Relaxed structures from a DFT study of a regular O atom near the interface of amorphous Al2O3 on ZnO(11-20)

They can include metastable forms and reference structures, such as a clean host or a free molecule. Learned potentials proposed many of the starting structures, and made any amorphous part.

A reaction's end (Al50HO139Zn64, charge +1), relaxed in HSE06:
254
Lattice="11.2082 0 0 0 10.4233 0 0 0 24.4161" pbc="T T T"
Zn 7.523 2.714 0.238
O 3.943 7.17 0.5
O 9.684 1.749 0.574
Zn 3.835 5.165 0.599
O 7.557 10.051 0.579
Zn 9.551 10.217 0.582
O 1.865 4.633 0.738
O 7.558 4.615 0.703
O 3.78 2.089 0.828
Zn 1.86 2.63 0.777
O 9.47 7.293 0.822
Zn 1.991 7.92 0.764
Zn 7.628 7.934 0.801
O 2.003 9.817 0.815
Zn 3.746 0.079 0.913
Zn 9.315 5.258 0.915
O 6.718 2.088 2.197
Zn 4.828 7.816 2.247
Zn 6.726 0.134 2.289
Zn 10.349 2.53 2.251
O 4.729 4.656 2.276
Zn 6.64 5.209 2.251
O 6.684 7.211 2.345
O 4.87 9.806 2.33
O 10.382 9.782 2.339
Zn 1.034 10.41 2.35
O 1.043 1.979 2.381
Zn 4.875 2.686 2.381
O 10.407 4.532 2.358
O 1.12 7.189 2.428
Zn 10.474 7.826 2.418
Zn 1.037 5.235 2.453
O 3.908 1.975 3.946
O 9.479 1.969 3.929
Zn 7.617 2.628 3.851
O 7.588 4.603 3.922
Zn 3.876 5.234 3.944
O 3.912 7.213 3.905
O 7.611 9.8 3.897
Zn 2.028 2.577 3.976
O 2.024 4.561 3.997
Zn 9.463 5.176 3.98
O 9.49 7.16 3.999
Zn 2.044 7.841 4.018
Zn 7.621 7.812 3.956
O 2.027 9.812 3.99
Zn 3.905 10.41 3.951
Zn 9.48 10.412 3.957
O 6.718 1.967 5.519
Zn 10.434 2.565 5.539
Zn 6.694 5.195 5.547
Zn 4.837 7.8 5.547
Zn 6.711 10.408 5.535
O 1.1 1.957 5.609
Zn 4.848 2.591 5.558
O 10.436 4.548 5.58
O 4.821 4.576 5.556
Zn 1.094 5.179 5.613
O 1.104 7.162 5.63
O 6.703 7.176 5.593
Zn 10.439 7.784 5.597
O 4.842 9.777 5.564
O 10.428 9.766 5.585
Zn 1.088 10.4 5.599
Zn 7.663 2.558 7.134
O 3.925 1.948 7.184
O 9.531 1.921 7.191
Zn 2.053 2.563 7.216
O 2.046 4.545 7.226
O 7.644 4.541 7.16
Zn 3.91 5.177 7.186
Zn 9.514 5.154 7.197
O 9.516 7.137 7.236
O 3.914 7.159 7.19
Zn 2.041 7.777 7.239
Zn 7.648 7.78 7.197
O 2.034 9.756 7.216
O 7.649 9.755 7.158
Zn 3.904 10.389 7.17
Zn 9.519 10.362 7.224
O 6.757 1.926 8.789
Zn 10.491 2.506 8.789
Zn 4.888 2.563 8.778
O 4.85 4.546 8.818
O 10.478 4.494 8.806
Zn 6.72 5.16 8.766
Zn 10.459 7.738 8.83
Zn 4.867 7.776 8.79
O 4.858 9.749 8.778
Zn 1.106 10.368 8.833
Zn 6.729 10.367 8.779
O 1.159 1.928 8.874
Zn 1.135 5.138 8.852
O 1.125 7.126 8.899
O 6.739 7.141 8.859
O 10.447 9.717 8.872
O 3.994 1.943 10.412
Zn 7.72 2.52 10.375
O 7.665 4.513 10.363
Zn 9.568 4.997 10.428
Zn 3.918 5.141 10.433
O 3.981 7.122 10.439
Zn 7.678 7.755 10.446
O 2.047 9.719 10.425
O 7.691 9.709 10.371
Zn 3.907 10.382 10.371
O 9.594 1.876 10.45
Zn 2.121 2.537 10.489
O 2.046 4.535 10.493
O 9.546 7.036 10.498
Zn 2.13 7.761 10.453
Zn 9.56 10.311 10.539
O 4.923 9.743 11.937
Zn 10.639 2.368 12.04
Zn 6.751 5.045 12.035
Zn 10.609 7.744 11.972
O 6.801 1.878 12.06
Zn 4.874 2.496 12.089
O 10.518 4.371 12.1
O 4.867 4.521 12.114
Zn 4.879 7.749 12.079
Zn 6.8 10.274 12.059
O 1.316 1.818 12.172
Zn 1.169 5.082 12.2
H 8.871 6.247 12.227
O 10.526 9.655 12.212
Zn 1.231 10.281 12.165
O 6.749 7.064 12.268
O 1.246 7.152 12.255
O 9.166 6.505 13.11
O 8.041 4.161 13.164
O 8.059 9.294 13.173
O 2.671 9.42 13.234
O 9.306 1.546 13.434
O 3.729 1.616 13.402
O 2.43 4.201 13.433
O 3.756 6.796 13.427
Al 7.768 2.47 13.457
Al 4.159 10.334 13.524
Al 3.981 5.039 13.627
Al 7.786 7.644 13.64
Al 2.299 7.774 13.606
Al 9.721 4.737 13.723
Al 2.181 2.408 13.813
Al 9.572 9.938 13.921
O 0.539 2.88 14.375
O 0.121 5.559 14.385
O 5.548 9.985 14.464
O 11.076 0.231 14.631
O 6.78 2.016 14.83
O 9.848 8.237 14.782
Al 10.383 1.921 14.88
O 4.903 4.239 14.876
O 9.495 3.662 15.138
O 1.34 8.136 15.098
Al 11.145 7.086 15.218
Al 1.263 4.353 15.312
O 7.477 7.284 15.339
Al 6.785 0.288 15.398
O 8.549 10.383 15.511
O 2.405 0.404 15.712
O 2.714 5.561 15.719
Al 0.986 9.873 15.74
O 2.505 2.995 15.763
Al 6.142 3.22 15.975
Al 3.762 4.164 16.276
O 6.86 4.844 16.273
O 4.954 7.717 16.332
Al 8.921 7.747 16.306
Al 6.246 6.492 16.465
O 10.15 1.784 16.637
O 10.284 6.661 16.678
Al 9.986 3.535 16.839
Al 3.156 1.514 16.871
O 4.632 2.7 16.943
O 0.354 4.373 16.887
Al 3.424 6.759 16.994
O 6.328 0.087 17.075
Al 9.434 0.152 17.103
O 11.08 9.702 17.21
O 7.27 2.737 17.364
O 4.557 5.397 17.463
Al 5.016 9.133 17.624
O 1.711 6.835 17.733
O 8.681 8.801 17.666
O 3.917 0.069 17.836
Al 7.432 4.553 17.924
Al 0.175 5.915 18.017
O 7.215 6.594 17.987
Al 7.025 1.257 18.247
O 9.195 4.428 18.162
O 2.149 1.616 18.437
O 3.863 7.904 18.41
O 8.672 0.727 18.631
O 2.78 4.172 18.852
Al 7.573 8.096 18.875
Al 11.104 9.031 18.878
Al 4.504 4.503 19.035
Al 1.327 3.064 19.116
O 10.675 7.315 19.143
O 6.129 9.11 19.136
Al 2.83 0.153 19.195
O 6.258 4.176 19.231
Al 2.35 7.671 19.157
O 1.629 9.263 19.303
O 10.864 2.402 19.361
O 0.39 4.756 19.419
Al 9.967 3.956 19.761
O 6.284 1.479 19.922
Al 9.687 1.27 20.088
O 10.388 9.959 20.197
O 8.641 2.78 20.304
Al 5.721 10.261 20.446
Al 6.97 3.138 20.52
O 2.175 6.654 20.488
O 8.139 7.736 20.49
O 3.917 10.314 20.644
Al 2.325 4.823 20.673
Al 9.781 6.969 20.664
O 4.188 4.745 20.772
O 1.782 3.054 20.873
O 9.467 5.237 20.904
O 6.872 4.381 21.8
O 11.031 7.636 21.768
O 6.639 9.652 21.825
O 1.386 0.173 22.019
O 10.148 1.191 21.963
Al 10.882 9.946 21.96
Al 5.282 5.082 22.096
O 5.455 6.841 22.136
Al 1.6 7.105 22.143
Al 7.094 7.786 22.106
Al 1.653 1.975 22.201
Al 3.14 10.118 22.328
O 1.832 5.286 22.361
Al 8.649 4.947 22.501
O 2.933 8.281 22.521
O 3.304 1.576 22.709
O 8.483 6.798 22.762
O 8.787 3.307 23.099
Al 10.124 2.28 23.364
Al 4.576 7.926 23.393
O 10.172 9.234 23.433
O 0.68 2.768 23.488
O 4.626 4.166 23.486
Al 10.229 7.374 23.543
O 6.125 1.572 23.622
O 10.305 5.327 23.581
O 4.518 9.811 23.558
Al 6.361 10.161 23.593
Al 4.557 2.392 23.658
Al 0.845 5.1 23.765
O 6.388 8.249 23.789
O 0.875 6.997 23.907

A reaction's end (Al50HO139Zn64, charge +1), relaxed in HSE06:
254
Lattice="11.2082 0 0 0 10.4233 0 0 0 24.4161" pbc="T T T"
Zn 7.532 2.705 0.241
O 3.941 7.166 0.498
O 9.654 1.748 0.581
Zn 3.831 5.161 0.602
O 7.548 10.045 0.588
Zn 9.54 10.213 0.592
O 1.858 4.635 0.743
O 7.554 4.605 0.706
O 3.772 2.086 0.828
Zn 1.85 2.626 0.781
O 9.463 7.29 0.829
Zn 1.992 7.919 0.779
Zn 7.62 7.93 0.805
O 1.999 9.814 0.829
Zn 3.742 0.077 0.912
Zn 9.309 5.253 0.914
O 6.705 2.08 2.204
Zn 6.631 5.198 2.249
Zn 4.817 7.809 2.248
Zn 6.714 0.128 2.295
Zn 10.336 2.523 2.256
O 4.72 4.648 2.28
O 6.672 7.201 2.344
O 4.86 9.798 2.333
O 10.373 9.777 2.348
O 1.03 1.975 2.387
Zn 4.864 2.679 2.384
O 10.396 4.525 2.363
O 1.108 7.181 2.434
Zn 10.463 7.82 2.428
Zn 1.025 10.407 2.359
Zn 1.026 5.226 2.462
O 3.892 1.964 3.946
O 9.468 1.959 3.936
Zn 7.605 2.616 3.854
O 7.577 4.591 3.92
Zn 3.862 5.225 3.944
O 3.894 7.204 3.902
O 7.601 9.789 3.901
Zn 2.013 2.568 3.983
O 2.01 4.551 4.005
Zn 9.45 5.165 3.984
O 9.476 7.151 4.009
Zn 2.027 7.831 4.028
Zn 7.607 7.802 3.954
O 2.013 9.802 4
Zn 3.89 10.4 3.951
Zn 9.468 10.402 3.967
O 6.704 1.952 5.52
Zn 10.42 2.555 5.547
Zn 6.678 5.181 5.541
Zn 4.82 7.788 5.543
Zn 6.698 10.394 5.537
O 1.084 1.945 5.616
Zn 4.835 2.578 5.556
O 10.418 4.537 5.588
O 4.806 4.562 5.554
Zn 1.075 5.167 5.62
O 1.079 7.15 5.638
O 6.685 7.162 5.585
Zn 10.415 7.769 5.613
O 10.412 9.75 5.596
O 4.828 9.765 5.563
Zn 1.07 10.389 5.607
Zn 7.654 2.542 7.131
O 7.636 4.525 7.147
O 3.908 1.935 7.179
O 9.52 1.899 7.198
Zn 2.038 2.554 7.221
O 2.022 4.534 7.234
Zn 9.503 5.138 7.213
Zn 3.885 5.162 7.178
O 3.874 7.143 7.17
Zn 7.631 7.759 7.187
O 2.013 9.741 7.225
O 7.638 9.733 7.157
Zn 9.505 10.342 7.237
Zn 3.883 10.378 7.163
O 9.504 7.125 7.271
Zn 2.008 7.763 7.25
Zn 6.697 5.132 8.746
O 6.74 1.9 8.773
Zn 10.485 2.468 8.795
Zn 4.877 2.554 8.767
O 4.824 4.534 8.806
O 10.468 4.459 8.81
O 6.669 7.115 8.812
Zn 10.47 7.74 8.847
Zn 4.805 7.763 8.77
O 4.843 9.735 8.766
Zn 6.713 10.349 8.772
Zn 1.102 10.359 8.847
O 1.158 1.916 8.887
Zn 1.118 5.117 8.87
O 1.103 7.109 8.927
O 10.439 9.699 8.891
O 7.625 4.434 10.322
O 4 1.943 10.411
Zn 7.7 2.449 10.373
Zn 9.521 4.836 10.445
Zn 3.918 5.139 10.432
O 9.361 6.932 10.417
O 3.949 7.121 10.435
Zn 7.516 7.775 10.407
O 2.058 9.715 10.427
O 7.68 9.71 10.375
Zn 3.914 10.385 10.361
O 9.596 1.844 10.469
Zn 2.129 2.542 10.497
O 2.045 4.537 10.503
Zn 2.091 7.757 10.492
Zn 9.566 10.261 10.576
H 9.341 6.809 11.398
O 4.939 9.753 11.919
Zn 10.666 2.36 12.042
Zn 6.793 5.079 11.987
O 6.813 1.861 12.08
Zn 4.896 2.511 12.077
O 10.545 4.353 12.084
O 4.897 4.53 12.096
Zn 4.864 7.766 12.056
Zn 6.82 10.259 12.107
O 1.342 1.817 12.181
Zn 1.186 5.086 12.224
O 6.723 7.084 12.208
O 10.571 9.668 12.235
Zn 1.277 10.285 12.165
O 1.306 7.17 12.325
Zn 10.705 7.788 12.623
O 9.233 6.55 13.016
O 8.031 4.182 13.134
O 8.13 9.269 13.161
O 2.715 9.427 13.247
O 3.763 1.631 13.402
O 9.313 1.552 13.45
O 2.476 4.202 13.423
O 3.833 6.801 13.447
Al 7.781 2.498 13.457
Al 7.854 7.582 13.525
Al 4.197 10.353 13.508
Al 9.686 4.859 13.639
Al 4.026 5.037 13.614
Al 2.391 7.779 13.662
Al 2.214 2.415 13.824
Al 9.596 10.013 13.921
O 0.579 2.911 14.367
O 0.186 5.611 14.368
O 5.605 10.007 14.423
O 11.103 0.296 14.644
O 10.051 8.296 14.753
O 6.831 2.027 14.85
Al 10.409 1.991 14.864
O 4.926 4.225 14.87
O 9.526 3.743 15.071
O 1.449 8.166 15.159
Al 1.284 4.376 15.301
Al 0.069 7.081 15.309
O 7.584 7.323 15.278
Al 6.814 0.296 15.4
O 8.575 10.328 15.521
O 2.427 0.452 15.699
O 2.744 5.59 15.695
Al 1.012 9.915 15.74
O 2.515 3.027 15.783
Al 6.159 3.24 15.976
Al 9.013 7.87 16.227
Al 3.785 4.18 16.27
O 6.869 4.879 16.261
O 5.015 7.724 16.336
Al 6.359 6.562 16.408
O 10.104 1.853 16.608
O 10.3 6.715 16.69
Al 9.958 3.617 16.787
Al 3.175 1.538 16.88
O 4.65 2.705 16.94
O 0.342 4.423 16.857
Al 3.457 6.76 16.99
O 6.345 0.108 17.07
Al 9.456 0.208 17.107
O 11.095 9.75 17.211
O 7.273 2.776 17.372
O 4.521 5.376 17.488
Al 5.035 9.141 17.628
O 1.718 6.826 17.723
O 8.712 8.813 17.663
O 3.931 0.075 17.831
Al 7.417 4.608 17.932
Al 0.175 5.922 18.03
O 7.209 6.603 17.993
Al 7.03 1.288 18.244
O 9.189 4.461 18.154
O 2.158 1.616 18.446
O 3.861 7.919 18.389
O 8.676 0.749 18.628
O 2.771 4.159 18.898
Al 7.598 8.104 18.862
Al 11.103 9.043 18.874
Al 1.325 3.054 19.145
Al 4.495 4.5 19.052
Al 2.35 7.667 19.145
O 6.147 9.117 19.129
Al 2.84 0.148 19.189
O 6.255 4.193 19.242
O 10.691 7.324 19.152
O 1.633 9.262 19.293
O 10.865 2.395 19.372
O 0.382 4.749 19.41
Al 9.963 3.957 19.747
O 6.287 1.49 19.92
Al 9.686 1.274 20.101
O 10.385 9.962 20.196
O 8.641 2.788 20.303
Al 5.731 10.266 20.441
Al 6.971 3.149 20.52
O 2.179 6.652 20.483
O 8.147 7.744 20.485
O 3.926 10.309 20.638
Al 2.333 4.817 20.691
Al 9.787 6.976 20.667
O 4.191 4.741 20.794
O 1.763 3.055 20.903
O 9.474 5.242 20.899
O 6.881 4.384 21.809
O 11.035 7.656 21.771
O 6.641 9.655 21.824
O 1.387 0.159 22.02
O 10.139 1.179 21.97
Al 10.88 9.932 21.961
Al 5.291 5.081 22.109
O 5.46 6.84 22.136
Al 1.604 7.115 22.138
Al 7.098 7.788 22.101
Al 1.649 1.958 22.216
Al 3.147 10.114 22.321
O 1.831 5.298 22.371
Al 8.658 4.949 22.495
O 2.942 8.28 22.516
O 3.309 1.567 22.707
O 8.49 6.802 22.756
O 8.802 3.314 23.1
Al 10.123 2.268 23.371
Al 4.579 7.923 23.393
O 10.164 9.235 23.442
O 0.678 2.725 23.511
O 4.63 4.163 23.495
O 6.126 1.569 23.627
O 10.31 5.339 23.587
Al 10.224 7.38 23.55
O 4.519 9.808 23.561
Al 6.361 10.16 23.595
Al 4.556 2.388 23.661
Al 0.849 5.136 23.779
O 6.391 8.248 23.785
O 0.875 7.015 23.91
